Relaxed surfaces of Cu6ZnO8 (Fm-3m)

Miller indices refer to the conventional cell with roughly a = 9.1 Å. A slab's termination, or an adsorbate's site, needn't be the most stable one. Unless it was free, the lattice is the bulk crystal's, which may come from another functional.

A (111) slab (12 Cu, 16 O and 2 Zn atoms, net moment 3.3 μB), relaxed in r2SCAN with the first 15 atoms held:
30
Lattice="6.3296 0 0 3.1648 5.5293 0 0 0 23.121" pbc="T T F"
O 6.33 0.029 10.051
Cu 6.33 1.864 10.437
Cu 4.747 4.628 10.437
Cu 7.912 4.628 10.437
O 6.33 3.698 10.824
O 6.33 1.631 12.297
O 4.558 4.783 12.298
O 8.102 4.783 12.298
Cu 1.582 0.963 13.051
Cu 4.747 0.963 13.051
Cu 3.165 3.727 13.051
Zn 6.33 3.727 13.051
O 3.165 0.294 13.805
O 1.772 2.671 13.804
O 4.558 2.671 13.804
O 1.787 1.052 7.282
O 4.542 1.052 7.282
O 3.165 3.446 7.252
Cu 3.165 0.033 7.883
Zn 6.33 0.013 7.888
Cu 1.607 2.761 7.878
Cu 4.723 2.761 7.878
O 4.981 4.473 8.547
O 7.679 4.473 8.547
O 6.33 2.143 8.555
Cu 3.165 0.09 15.706
Cu 1.61 2.798 15.704
Cu 4.719 2.798 15.704
O 6.33 3.748 15.89
O 3.165 1.891 16.201

A (111) slab (12 Cu, 16 O and 2 Zn atoms, net moment 3.3 μB), relaxed in r2SCAN with the first 15 atoms held:
30
Lattice="6.3296 0 0 3.1648 5.5293 0 0 0 23.121" pbc="T T F"
O 1.787 1.052 6.032
O 4.542 1.052 6.032
O 3.165 3.446 6.002
Cu 3.165 0.033 6.633
Zn 6.33 0.013 6.638
Cu 1.607 2.761 6.628
Cu 4.723 2.761 6.628
O 6.33 2.143 7.305
O 4.981 4.473 7.297
O 7.679 4.473 7.297
O 6.33 0.029 8.801
Cu 6.33 1.864 9.187
Cu 4.747 4.628 9.187
Cu 7.912 4.628 9.187
O 6.33 3.698 9.574
O 6.33 1.612 11.065
O 4.535 4.763 11.072
O 8.125 4.763 11.072
Zn 6.33 3.71 11.716
Cu 1.579 0.946 11.84
Cu 4.751 0.946 11.84
Cu 3.165 3.719 11.84
O 3.165 0.223 12.602
O 1.743 2.695 12.591
O 4.587 2.695 12.591
Cu 3.165 0.06 14.496
Cu 1.604 2.786 14.488
Cu 4.726 2.786 14.488
O 6.33 3.727 14.726
O 3.165 1.872 14.962

A (111) slab (12 Cu, 16 O and 2 Zn atoms, net moment 3.4 μB), relaxed in r2SCAN with the first 15 atoms held:
30
Lattice="6.3296 0 0 3.1648 5.5293 0 0 0 23.121" pbc="T T F"
O 3.165 1.891 5.67
O 6.33 3.748 5.981
Cu 3.165 0.09 6.165
Cu 1.61 2.798 6.167
Cu 4.719 2.798 6.167
O 3.165 0.294 8.067
O 1.772 2.671 8.067
O 4.558 2.671 8.067
Cu 1.582 0.963 8.82
Cu 4.747 0.963 8.82
Cu 3.165 3.727 8.82
Zn 6.33 3.727 8.82
O 6.33 1.631 9.574
O 4.558 4.783 9.573
O 8.102 4.783 9.573
O 6.33 3.705 11.031
Cu 6.33 1.879 11.451
Cu 4.757 4.636 11.453
Cu 7.902 4.636 11.453
O 6.33 0.036 11.862
O 6.33 2.159 13.333
O 4.987 4.483 13.344
O 7.672 4.483 13.344
Cu 3.165 0.045 14.009
Zn 6.33 0.025 14.002
Cu 1.606 2.774 14.011
Cu 4.724 2.774 14.011
O 1.786 1.064 14.605
O 4.543 1.064 14.605
O 3.165 3.46 14.633

A (111) slab with H2O added as an adsorbate (12 Cu, 2 H, 17 O and 2 Zn atoms, net moment 3.4 μB), relaxed in r2SCAN with the first 15 atoms held:
33
Lattice="6.3296 0 0 3.1648 5.5293 0 0 0 23.121" pbc="T T F"
O 3.165 1.891 5.67
O 6.33 3.748 5.981
Cu 3.165 0.09 6.165
Cu 1.61 2.798 6.167
Cu 4.719 2.798 6.167
O 3.165 0.294 8.067
O 1.772 2.671 8.067
O 4.558 2.671 8.067
Cu 1.582 0.963 8.82
Cu 4.747 0.963 8.82
Cu 3.165 3.727 8.82
Zn 6.33 3.727 8.82
O 6.33 1.631 9.574
O 4.558 4.783 9.573
O 8.102 4.783 9.573
O 6.331 3.706 11.032
Cu 6.333 1.881 11.449
Cu 4.76 4.64 11.451
Cu 7.901 4.636 11.455
O 6.33 0.037 11.855
O 6.342 2.157 13.324
O 4.991 4.498 13.334
O 7.677 4.488 13.349
Cu 3.17 0.046 14.035
Zn 6.331 0.027 13.982
Cu 1.606 2.781 14.04
Cu 4.743 2.787 14.029
O 4.554 1.069 14.644
O 1.785 1.065 14.651
O 3.172 3.471 14.667
O 5.827 3.369 16.207
H 5.713 2.443 16.454
H 5.002 3.784 16.489

A (111) slab with H2O added as an adsorbate (12 Cu, 2 H, 17 O and 2 Zn atoms, net moment 3.4 μB), relaxed in r2SCAN with the first 15 atoms held:
33
Lattice="6.3296 0 0 3.1648 5.5293 0 0 0 23.121" pbc="T T F"
O 3.165 1.891 5.67
O 6.33 3.748 5.981
Cu 3.165 0.09 6.165
Cu 1.61 2.798 6.167
Cu 4.719 2.798 6.167
O 3.165 0.294 8.067
O 1.772 2.671 8.067
O 4.558 2.671 8.067
Cu 1.582 0.963 8.82
Cu 4.747 0.963 8.82
Cu 3.165 3.727 8.82
Zn 6.33 3.727 8.82
O 6.33 1.631 9.574
O 4.558 4.783 9.573
O 8.102 4.783 9.573
O 6.33 3.706 11.032
Cu 6.33 1.88 11.444
Cu 4.759 4.641 11.455
Cu 7.9 4.641 11.455
O 6.33 0.04 11.858
O 6.33 2.159 13.31
O 4.991 4.501 13.347
O 7.669 4.501 13.347
Zn 6.33 0.031 13.997
Cu 3.165 0.053 14.044
Cu 4.735 2.787 14.023
Cu 7.924 2.788 14.024
O 3.165 3.471 14.646
O 1.782 1.078 14.655
O 4.547 1.078 14.654
O 6.338 2.832 16.326
H 7.093 2.238 16.43
H 5.573 2.251 16.437

A (111) slab with NH3 added as an adsorbate (12 Cu, 3 H, 1 N, 16 O and 2 Zn atoms, net moment 3.4 μB), relaxed in r2SCAN with the first 15 atoms held:
34
Lattice="6.3296 0 0 3.1648 5.5293 0 0 0 23.121" pbc="T T F"
O 3.165 1.891 5.67
O 6.33 3.748 5.981
Cu 3.165 0.09 6.165
Cu 1.61 2.798 6.167
Cu 4.719 2.798 6.167
O 3.165 0.294 8.067
O 1.772 2.671 8.067
O 4.558 2.671 8.067
Cu 1.582 0.963 8.82
Cu 4.747 0.963 8.82
Cu 3.165 3.727 8.82
Zn 6.33 3.727 8.82
O 6.33 1.631 9.574
O 4.558 4.783 9.573
O 8.102 4.783 9.573
O 6.33 3.705 11.035
Cu 6.329 1.87 11.447
Cu 4.749 4.641 11.449
Cu 7.91 4.641 11.449
O 6.33 0.037 11.868
O 6.33 2.146 13.322
O 4.976 4.49 13.334
O 7.684 4.49 13.334
Cu 3.165 0.056 13.956
Cu 1.615 2.77 13.961
Cu 4.715 2.77 13.961
Zn 6.33 0.022 14.149
O 1.834 1.093 14.589
O 4.496 1.092 14.589
O 3.165 3.405 14.62
N 6.328 0.018 16.338
H 0.843 0.471 16.661
H 5.512 0.526 16.654
H 3.129 4.588 16.657

A (111) slab with NH3 added as an adsorbate (12 Cu, 3 H, 1 N, 16 O and 2 Zn atoms, net moment 3.4 μB), relaxed in r2SCAN with the first 15 atoms held:
34
Lattice="6.3296 0 0 3.1648 5.5293 0 0 0 23.121" pbc="T T F"
O 3.165 1.891 5.67
O 6.33 3.748 5.981
Cu 3.165 0.09 6.165
Cu 1.61 2.798 6.167
Cu 4.719 2.798 6.167
O 3.165 0.294 8.067
O 1.772 2.671 8.067
O 4.558 2.671 8.067
Cu 1.582 0.963 8.82
Cu 4.747 0.963 8.82
Cu 3.165 3.727 8.82
Zn 6.33 3.727 8.82
O 6.33 1.631 9.574
O 4.558 4.783 9.573
O 8.102 4.783 9.573
O 6.329 3.706 11.032
Cu 6.328 1.88 11.449
Cu 4.757 4.636 11.452
Cu 7.9 4.637 11.452
O 6.328 0.037 11.853
O 6.326 2.153 13.324
O 4.979 4.489 13.336
O 7.675 4.49 13.335
Cu 3.163 0.038 14.037
Zn 6.327 0.027 13.984
Cu 1.592 2.781 14.043
Cu 4.731 2.782 14.043
O 1.777 1.062 14.659
O 4.547 1.063 14.66
O 3.161 3.47 14.685
N 6.326 3.651 16.215
H 6.226 2.71 16.58
H 7.188 4.029 16.591
H 5.563 4.202 16.594

A (111) slab with NH3 added as an adsorbate (12 Cu, 3 H, 1 N, 16 O and 2 Zn atoms, net moment 3.4 μB), relaxed in r2SCAN with the first 15 atoms held:
34
Lattice="6.3296 0 0 3.1648 5.5293 0 0 0 23.121" pbc="T T F"
O 1.787 1.052 6.032
O 4.542 1.052 6.032
O 3.165 3.446 6.002
Cu 3.165 0.033 6.633
Zn 6.33 0.013 6.638
Cu 1.607 2.761 6.628
Cu 4.723 2.761 6.628
O 6.33 2.143 7.305
O 4.981 4.473 7.297
O 7.679 4.473 7.297
O 6.33 0.029 8.801
Cu 6.33 1.864 9.187
Cu 4.747 4.628 9.187
Cu 7.912 4.628 9.187
O 6.33 3.698 9.574
O 6.328 1.604 11.067
O 4.545 4.774 11.072
O 8.116 4.777 11.071
Zn 6.33 3.721 11.712
Cu 3.163 3.732 11.815
Cu 1.587 0.948 11.852
Cu 4.745 0.947 11.859
O 1.748 2.71 12.56
O 4.577 2.705 12.558
O 3.167 0.221 12.675
Cu 4.686 2.797 14.446
Cu 7.899 2.86 14.44
Cu 2.916 0.105 14.556
O 6.282 3.69 14.708
O 3.117 2.007 14.99
H 4.095 5.459 16.291
N 5.102 5.521 16.379
H 2.175 0.838 16.883
H 5.431 4.696 16.865

A (331) slab (30 Cu, 40 O and 5 Zn atoms, net moment 10.3 μB), relaxed in r2SCAN with the first 29 atoms held:
75
Lattice="6.3296 0 0 3.1648 13.8824 0 0 0 24.2556" pbc="T T F"
Cu 6.33 0.742 10.493
Cu 4.747 7.683 10.493
Cu 7.912 7.683 10.493
O 3.165 6.78 10.939
O 4.558 11.507 11.234
O 8.102 11.507 11.234
O 6.33 2.296 11.542
Cu 1.582 3.303 11.534
Cu 4.747 3.303 11.534
O 3.165 4.311 11.526
Cu 3.165 10.245 11.534
Zn 6.33 10.245 11.534
O 4.558 8.983 11.834
O 8.102 8.983 11.834
O 3.165 13.709 12.129
Cu 3.165 5.865 12.575
Cu 4.747 12.806 12.575
Cu 7.912 12.806 12.575
O 6.33 11.903 13.021
O 1.772 2.747 13.316
O 4.558 2.747 13.316
Cu 3.165 1.485 13.616
Zn 6.33 1.485 13.616
O 3.165 7.418 13.624
Cu 4.747 8.426 13.616
Cu 7.912 8.426 13.616
O 6.33 9.433 13.608
O 1.772 0.223 13.916
O 4.558 0.223 13.916
O 3.165 6.811 6.902
O 1.802 1.219 7.276
O 4.528 1.219 7.276
O 6.33 8.227 7.254
Cu 4.765 7.288 7.43
Cu 7.895 7.288 7.43
Cu 3.165 0.03 7.551
Zn 6.33 0.082 7.598
O 4.948 12.704 7.73
O 7.712 12.704 7.73
O 3.165 3.44 8.113
Cu 6.33 9.609 8.416
Cu 1.619 2.57 8.477
Cu 4.71 2.57 8.477
O 6.33 1.745 8.892
O 4.928 6.386 9.115
O 7.732 6.386 9.115
Cu 6.33 5.158 9.412
O 6.33 11.126 9.449
Zn 3.165 5.095 9.468
Cu 4.76 12.109 9.451
Cu 7.899 12.109 9.451
O 3.165 13.05 9.486
O 1.36 3.917 9.745
O 4.97 3.917 9.745
O 6.33 8.579 10.047
O 3.165 4.875 14.173
Cu 1.575 4.06 14.658
Cu 4.754 4.06 14.658
Cu 6.33 10.964 14.675
O 6.33 3.213 15.142
O 4.933 7.773 15.401
O 7.726 7.773 15.401
Zn 3.165 6.487 15.535
Cu 6.33 6.547 15.654
O 6.33 12.465 15.732
Cu 4.753 13.327 15.673
Cu 7.906 13.327 15.673
O 1.408 5.391 15.906
O 4.921 5.391 15.906
Cu 6.33 1.716 16.104
O 6.33 10.046 16.285
O 3.165 13.84 16.412
Cu 4.736 9.242 16.577
Cu 7.923 9.242 16.577
O 3.165 8.993 17.313

A (110) slab (24 Cu, 32 O and 4 Zn atoms, net moment 4.4 μB), relaxed in r2SCAN:
60
Lattice="6.3296 0 0 0 9.0041 0 0 0 27.4313" pbc="T T F"
O 0 1.469 7.273
O 3.165 3.249 7.498
Cu 1.588 2.287 7.561
Cu 4.742 2.287 7.561
Zn 0 0.045 8.913
Cu 3.165 4.419 8.904
O 1.747 7.794 8.86
O 4.582 7.794 8.86
Cu 3.165 8.96 9.015
O 1.846 1.244 9.127
O 4.483 1.244 9.127
O 3.165 5.849 10.058
O 3.165 3.228 10.43
Cu 1.588 6.786 10.368
Cu 4.741 6.786 10.368
Cu 1.602 2.227 10.691
Cu 4.727 2.227 10.691
O 0 7.704 10.684
O 0 1.283 10.828
O 1.431 5.771 11.941
O 4.899 5.771 11.941
Cu 0 4.514 12.087
Zn 3.165 4.473 12.124
Cu 0 8.955 12.121
O 1.364 3.212 12.264
O 4.965 3.212 12.264
O 0 7.629 13.413
O 0 1.185 13.577
Cu 1.603 6.706 13.588
Cu 4.726 6.706 13.588
Cu 1.561 2.204 13.843
Cu 4.768 2.204 13.843
O 3.165 5.687 13.854
O 3.165 3.127 14.018
O 1.801 7.714 15.167
O 4.529 7.714 15.167
Cu 3.165 0.012 15.344
Cu 3.165 4.453 15.31
Zn 0 8.975 15.307
O 1.734 1.269 15.491
O 4.596 1.269 15.491
O 3.165 5.785 16.603
O 3.165 3.202 16.747
Cu 1.562 6.729 16.74
Cu 4.767 6.729 16.74
O 0 7.73 17.001
Cu 1.576 2.284 17.063
Cu 4.753 2.284 17.063
O 0 1.347 17.373
O 1.319 5.746 18.304
O 5.011 5.746 18.304
Cu 0 4.458 18.416
Zn 3.165 4.547 18.518
Cu 0 8.922 18.527
O 1.417 3.292 18.572
O 4.912 3.292 18.572
Cu 1.577 6.789 19.87
Cu 4.753 6.789 19.87
O 0 7.751 19.933
O 3.165 5.971 20.159
